Relaxed structures from a DFT study of SiHMe3 adsorbed on amorphous HfO2 with 6.7 OH per nm²

They can include metastable forms and reference structures, such as a clean host or a free molecule. Learned potentials proposed many of the starting structures, and made any amorphous part.

A slab (C3H24Hf28O63Si), relaxed in r2SCAN+rVV10 with the first 49 atoms held:
119
Lattice="11.0452 0 0 -0.3012 10.8186 0 0 0 34" pbc="T T F"
H 3.936 6.808 5
O 4.146 7.473 5.655
H 0.503 1.544 6.021
H 2.618 3.776 6.006
O 1.034 0.885 6.479
O 1.971 3.436 6.627
H 6.892 8.544 6.691
O 1.544 9.102 6.869
O 9.528 8.735 7.066
Hf 3.057 7.979 7.209
H 4.377 10.627 7.22
O 2.018 6.307 7.3
O 4.565 9.685 7.311
O 6.901 8.257 7.61
Hf -0.088 9.996 7.559
O 10.165 4.413 7.75
Hf 2.333 1.742 7.914
O 4.261 1.958 7.916
Hf 1.026 4.792 7.981
H 6.879 6.044 7.958
O 9.872 0.572 8.287
O 6.962 5.309 8.578
O 7.571 2.533 8.751
Hf 8.725 8.243 8.782
O 1.72 0.124 8.932
Hf 5.617 9.168 9.042
O 1.548 3.061 9.13
Hf 8.717 4.309 9.109
O 3.958 7.954 9.117
Hf 5.618 2.347 9.356
O 9.403 6.454 9.389
O 10.53 9.066 9.431
O 5.564 0.263 9.567
Hf 8.797 1.012 9.78
O 7.66 9.826 9.836
O 0.983 5.385 9.872
O 5.046 4.194 9.951
O 6.887 7.56 9.973
O 9.74 2.813 10.215
Hf 6.206 5.764 10.69
O 1.466 8.172 10.661
Hf 0.733 10.249 10.7
Hf -0.152 6.857 10.828
Hf 0.517 3.438 10.92
O 7.726 4.499 10.956
O 4.279 2.079 11.061
O 6.846 1.814 11.203
Hf 3.387 7.977 11.179
O 5.192 9.052 11.168
O 9.971 0.16 11.248
O 0.988 1.482 11.342
O 4.174 6.113 11.33
O 2.796 10.171 11.545
Hf 5.165 0.301 11.636
O 10.298 5.038 11.596
Hf 4.026 4.001 11.768
O 9.404 8.09 11.792
Hf 7.379 8.705 11.751
O 2.086 3.879 12.164
O 6.736 6.889 12.47
O 6.686 10.46 12.509
Hf 7.481 3.123 12.611
O 5.774 4.247 12.607
O 0.453 9.9 12.725
O 0.391 6.869 12.92
Hf 10.787 1.063 12.98
O 8.856 1.713 13.227
O -0.076 3.154 13.233
O 3.013 8.111 13.246
O 4.408 0.171 13.517
Hf 10.226 5.149 13.582
Hf 10.156 8.588 13.745
O 8.283 4.695 13.807
O 7.945 8.763 13.848
Hf 2.245 10.083 13.752
H 5.801 4.87 13.917
O 3.201 5.209 14.02
O 1.561 1.228 14.081
O 6.559 1.867 14.095
Hf 7.922 0.14 14.175
Hf 1.86 3.329 14.162
O 3.898 2.866 14.287
Hf 7.423 6.696 14.377
Hf 1.927 6.803 14.38
O 9.645 10.514 14.373
O 9.461 6.834 14.625
O 0.744 5.046 14.829
O 5.885 5.312 14.838
O 0.984 8.62 14.868
Hf 4.921 1.325 15.076
O 6.151 10.632 15.661
O 3.104 10.675 15.704
Hf 4.194 4.679 15.797
H 8.549 1.399 15.904
H 6.026 9.691 15.889
O 6.638 7.641 15.966
O 2.375 3.585 16.245
O 2.964 6.462 16.172
H 0.379 1.588 16.509
H 6.053 7.125 16.543
H 2.504 10.718 16.453
O 5.062 2.809 16.599
H 1.698 4.138 16.652
H 9.964 9.719 16.949
H 10.592 3.059 17.04
H 3.175 6.923 16.988
Si 9.137 1.073 17.248
H 8.225 9.46 17.168
C 10.75 2 17.266
H 5.578 2.824 17.407
O 4.92 5.544 17.486
C 9.08 10.061 17.491
H 5.634 5.185 18.016
H 0.213 1.936 18.232
H 7.726 2.838 18.26
H 6.949 1.238 18.384
C 7.897 1.777 18.461
H 9.236 9.857 18.555
H 8.249 1.686 19.491

A slab (C3H24Hf28O63Si), relaxed in r2SCAN+rVV10 with the first 49 atoms held:
119
Lattice="11.0452 0 0 -0.3012 10.8186 0 0 0 34" pbc="T T F"
H 3.936 6.808 5
O 4.146 7.473 5.655
H 0.503 1.544 6.021
H 2.618 3.776 6.006
O 1.034 0.885 6.479
O 1.971 3.436 6.627
H 6.892 8.544 6.691
O 1.544 9.102 6.869
O 9.528 8.735 7.066
Hf 3.057 7.979 7.209
H 4.377 10.627 7.22
O 2.018 6.307 7.3
O 4.565 9.685 7.311
O 6.901 8.257 7.61
Hf -0.088 9.996 7.559
O 10.165 4.413 7.75
Hf 2.333 1.742 7.914
O 4.261 1.958 7.916
Hf 1.026 4.792 7.981
H 6.879 6.044 7.958
O 9.872 0.572 8.287
O 6.962 5.309 8.578
O 7.571 2.533 8.751
Hf 8.725 8.243 8.782
O 1.72 0.124 8.932
Hf 5.617 9.168 9.042
O 1.548 3.061 9.13
Hf 8.717 4.309 9.109
O 3.958 7.954 9.117
Hf 5.618 2.347 9.356
O 9.403 6.454 9.389
O 10.53 9.066 9.431
O 5.564 0.263 9.567
Hf 8.797 1.012 9.78
O 7.66 9.826 9.836
O 0.983 5.385 9.872
O 5.046 4.194 9.951
O 6.887 7.56 9.973
O 9.74 2.813 10.215
Hf 6.206 5.764 10.69
O 1.466 8.172 10.661
Hf 0.733 10.249 10.7
Hf -0.152 6.857 10.828
Hf 0.517 3.438 10.92
O 7.726 4.499 10.956
O 4.279 2.079 11.061
O 6.846 1.814 11.203
Hf 3.387 7.977 11.179
O 5.192 9.052 11.168
O 9.967 0.16 11.254
O 0.983 1.48 11.34
O 4.174 6.113 11.329
O 2.799 10.175 11.549
Hf 5.157 0.3 11.636
O 10.297 5.036 11.595
Hf 7.384 8.7 11.747
Hf 4.024 4.005 11.763
O 9.408 8.091 11.789
O 2.088 3.867 12.163
O 6.739 6.884 12.47
O 6.689 10.459 12.498
Hf 7.481 3.126 12.606
O 5.768 4.24 12.611
O 0.455 9.903 12.727
O 0.394 6.866 12.918
Hf 10.791 1.062 12.987
O 8.858 1.718 13.23
O -0.073 3.154 13.237
O 3.019 8.107 13.242
O 4.426 0.163 13.528
Hf 10.223 5.15 13.581
Hf 10.161 8.594 13.749
O 8.282 4.69 13.809
O 7.946 8.765 13.835
Hf 2.25 10.085 13.759
H 5.795 4.871 13.926
O 3.197 5.19 14.019
O 1.57 1.225 14.074
O 6.568 1.869 14.1
Hf 7.921 0.134 14.15
Hf 1.862 3.328 14.168
O 3.896 2.852 14.326
Hf 7.417 6.704 14.382
Hf 1.933 6.799 14.376
O 9.635 10.518 14.386
O 9.459 6.84 14.615
O 0.738 5.048 14.832
O 5.877 5.314 14.844
O 0.993 8.617 14.861
Hf 4.935 1.317 15.097
O 3.116 10.671 15.709
O 6.227 10.673 15.693
H 8.321 2.328 15.799
Hf 4.191 4.659 15.81
O 6.598 7.687 15.926
H 6.13 9.734 15.953
O 2.965 6.455 16.167
H 10.017 2.263 16.298
O 2.345 3.588 16.259
H 6.04 7.174 16.53
H 2.519 10.714 16.46
C 8.988 2.108 16.639
O 5.084 2.806 16.609
H 1.684 4.18 16.636
H 7.636 5.019 16.622
H 8.888 1.061 16.936
H 9.359 5.334 16.908
H 3.172 6.913 16.985
H 5.647 2.829 17.39
C 8.427 5.008 17.38
O 4.905 5.519 17.499
Si 8.56 3.269 18.04
H 5.572 5.128 18.065
H 8.168 5.743 18.145
H 7.204 2.884 18.566
H 10.788 3.396 19.094
C 9.786 3.129 19.439
H 9.831 2.11 19.828
H 9.53 3.795 20.265

A slab (C3H24Hf28O63Si), relaxed in r2SCAN+rVV10 with the first 49 atoms held:
119
Lattice="11.0452 0 0 -0.3012 10.8186 0 0 0 34" pbc="T T F"
H 3.936 6.808 5
O 4.146 7.473 5.655
H 0.503 1.544 6.021
H 2.618 3.776 6.006
O 1.034 0.885 6.479
O 1.971 3.436 6.627
H 6.892 8.544 6.691
O 1.544 9.102 6.869
O 9.528 8.735 7.066
Hf 3.057 7.979 7.209
H 4.377 10.627 7.22
O 2.018 6.307 7.3
O 4.565 9.685 7.311
O 6.901 8.257 7.61
Hf -0.088 9.996 7.559
O 10.165 4.413 7.75
Hf 2.333 1.742 7.914
O 4.261 1.958 7.916
Hf 1.026 4.792 7.981
H 6.879 6.044 7.958
O 9.872 0.572 8.287
O 6.962 5.309 8.578
O 7.571 2.533 8.751
Hf 8.725 8.243 8.782
O 1.72 0.124 8.932
Hf 5.617 9.168 9.042
O 1.548 3.061 9.13
Hf 8.717 4.309 9.109
O 3.958 7.954 9.117
Hf 5.618 2.347 9.356
O 9.403 6.454 9.389
O 10.53 9.066 9.431
O 5.564 0.263 9.567
Hf 8.797 1.012 9.78
O 7.66 9.826 9.836
O 0.983 5.385 9.872
O 5.046 4.194 9.951
O 6.887 7.56 9.973
O 9.74 2.813 10.215
Hf 6.206 5.764 10.69
O 1.466 8.172 10.661
Hf 0.733 10.249 10.7
Hf -0.152 6.857 10.828
Hf 0.517 3.438 10.92
O 7.726 4.499 10.956
O 4.279 2.079 11.061
O 6.846 1.814 11.203
Hf 3.387 7.977 11.179
O 5.192 9.052 11.168
O 9.975 0.158 11.246
O 0.988 1.482 11.342
O 4.173 6.113 11.329
O 2.798 10.173 11.549
Hf 5.165 0.301 11.637
O 10.298 5.037 11.596
Hf 4.027 4.002 11.767
O 9.404 8.09 11.792
Hf 7.378 8.704 11.753
O 2.087 3.878 12.161
O 6.733 6.888 12.471
O 6.687 10.46 12.512
Hf 7.481 3.124 12.609
O 5.773 4.249 12.607
O 0.454 9.901 12.727
O 0.392 6.869 12.919
Hf 10.788 1.059 12.979
O 8.857 1.711 13.212
O -0.075 3.152 13.239
O 3.017 8.109 13.245
O 4.415 0.164 13.526
Hf 10.224 5.149 13.58
Hf 10.155 8.588 13.747
O 8.282 4.695 13.802
O 7.945 8.761 13.846
Hf 2.246 10.083 13.756
H 5.805 4.858 13.926
O 3.201 5.204 14.016
O 1.568 1.229 14.073
O 6.561 1.875 14.099
Hf 7.927 0.144 14.174
Hf 1.864 3.327 14.156
O 3.906 2.865 14.292
Hf 7.421 6.693 14.377
Hf 1.928 6.804 14.378
O 9.642 10.511 14.378
O 9.46 6.832 14.624
O 0.747 5.048 14.824
O 5.888 5.296 14.849
O 0.99 8.617 14.865
Hf 4.928 1.317 15.083
O 6.179 10.645 15.67
O 3.098 10.682 15.709
H 8.625 1.507 15.849
Hf 4.187 4.666 15.792
H 6.072 9.706 15.918
O 6.628 7.639 15.957
O 2.345 3.582 16.249
O 2.961 6.447 16.174
H 0.505 1.366 16.443
H 2.481 10.742 16.444
H 10.034 4.118 16.548
H 6.041 7.131 16.537
O 5.032 2.789 16.621
H 1.677 4.17 16.62
H 8.306 4.122 16.906
H 3.17 6.91 16.989
Si 9.224 1.847 17.179
C 9.271 3.714 17.22
H 10.527 10.794 17.24
C 10.912 1.065 17.277
O 4.91 5.503 17.496
H 5.169 2.772 17.569
H 5.681 5.161 17.955
H 0.367 1.346 18.207
H 9.491 4.085 18.224
H 7.982 0.077 18.383
H 7.077 1.586 18.385
C 8.078 1.16 18.48
H 8.447 1.381 19.485

A slab (C3H24Hf28O63Si), relaxed in r2SCAN+rVV10 with the first 49 atoms held:
119
Lattice="11.0452 0 0 -0.3012 10.8186 0 0 0 34" pbc="T T F"
H 3.936 6.808 5
O 4.146 7.473 5.655
H 0.503 1.544 6.021
H 2.618 3.776 6.006
O 1.034 0.885 6.479
O 1.971 3.436 6.627
H 6.892 8.544 6.691
O 1.544 9.102 6.869
O 9.528 8.735 7.066
Hf 3.057 7.979 7.209
H 4.377 10.627 7.22
O 2.018 6.307 7.3
O 4.565 9.685 7.311
O 6.901 8.257 7.61
Hf -0.088 9.996 7.559
O 10.165 4.413 7.75
Hf 2.333 1.742 7.914
O 4.261 1.958 7.916
Hf 1.026 4.792 7.981
H 6.879 6.044 7.958
O 9.872 0.572 8.287
O 6.962 5.309 8.578
O 7.571 2.533 8.751
Hf 8.725 8.243 8.782
O 1.72 0.124 8.932
Hf 5.617 9.168 9.042
O 1.548 3.061 9.13
Hf 8.717 4.309 9.109
O 3.958 7.954 9.117
Hf 5.618 2.347 9.356
O 9.403 6.454 9.389
O 10.53 9.066 9.431
O 5.564 0.263 9.567
Hf 8.797 1.012 9.78
O 7.66 9.826 9.836
O 0.983 5.385 9.872
O 5.046 4.194 9.951
O 6.887 7.56 9.973
O 9.74 2.813 10.215
Hf 6.206 5.764 10.69
O 1.466 8.172 10.661
Hf 0.733 10.249 10.7
Hf -0.152 6.857 10.828
Hf 0.517 3.438 10.92
O 7.726 4.499 10.956
O 4.279 2.079 11.061
O 6.846 1.814 11.203
Hf 3.387 7.977 11.179
O 5.192 9.052 11.168
O 9.967 0.16 11.254
O 0.983 1.48 11.34
O 4.174 6.113 11.329
O 2.799 10.175 11.549
Hf 5.157 0.3 11.636
O 10.297 5.036 11.595
Hf 7.384 8.7 11.747
Hf 4.024 4.005 11.763
O 9.408 8.091 11.789
O 2.088 3.867 12.164
O 6.739 6.884 12.47
O 6.689 10.459 12.497
Hf 7.481 3.126 12.606
O 5.768 4.24 12.611
O 0.455 9.903 12.727
O 0.394 6.866 12.918
Hf 10.791 1.062 12.986
O 8.858 1.718 13.229
O -0.073 3.154 13.237
O 3.019 8.107 13.242
O 4.426 0.163 13.528
Hf 10.223 5.15 13.581
Hf 10.161 8.594 13.749
O 8.282 4.69 13.809
O 7.946 8.765 13.835
Hf 2.25 10.085 13.759
H 5.794 4.871 13.924
O 3.197 5.19 14.018
Hf 7.921 0.135 14.15
O 1.57 1.225 14.074
O 6.568 1.869 14.099
Hf 1.862 3.328 14.168
O 3.896 2.852 14.325
Hf 7.417 6.703 14.382
Hf 1.933 6.799 14.376
O 9.635 10.518 14.386
O 9.459 6.84 14.615
O 0.739 5.048 14.833
O 5.877 5.314 14.843
O 0.993 8.616 14.86
Hf 4.935 1.317 15.096
O 3.117 10.671 15.708
O 6.228 10.673 15.694
H 8.308 2.334 15.792
Hf 4.192 4.659 15.809
O 6.598 7.687 15.925
H 6.13 9.735 15.953
O 2.967 6.455 16.166
H 10.01 2.276 16.273
O 2.347 3.588 16.259
H 6.041 7.176 16.531
H 2.518 10.715 16.459
C 8.985 2.114 16.624
O 5.086 2.806 16.609
H 1.685 4.179 16.636
H 7.634 5.024 16.625
H 8.893 1.066 16.92
H 9.358 5.34 16.904
H 3.173 6.913 16.984
H 5.652 2.83 17.387
C 8.429 5.012 17.379
O 4.905 5.518 17.499
Si 8.567 3.271 18.032
H 5.569 5.126 18.068
H 8.174 5.744 18.148
H 7.215 2.882 18.565
H 10.804 3.395 19.067
C 9.805 3.123 19.419
H 9.855 2.101 19.799
H 9.556 3.781 20.254
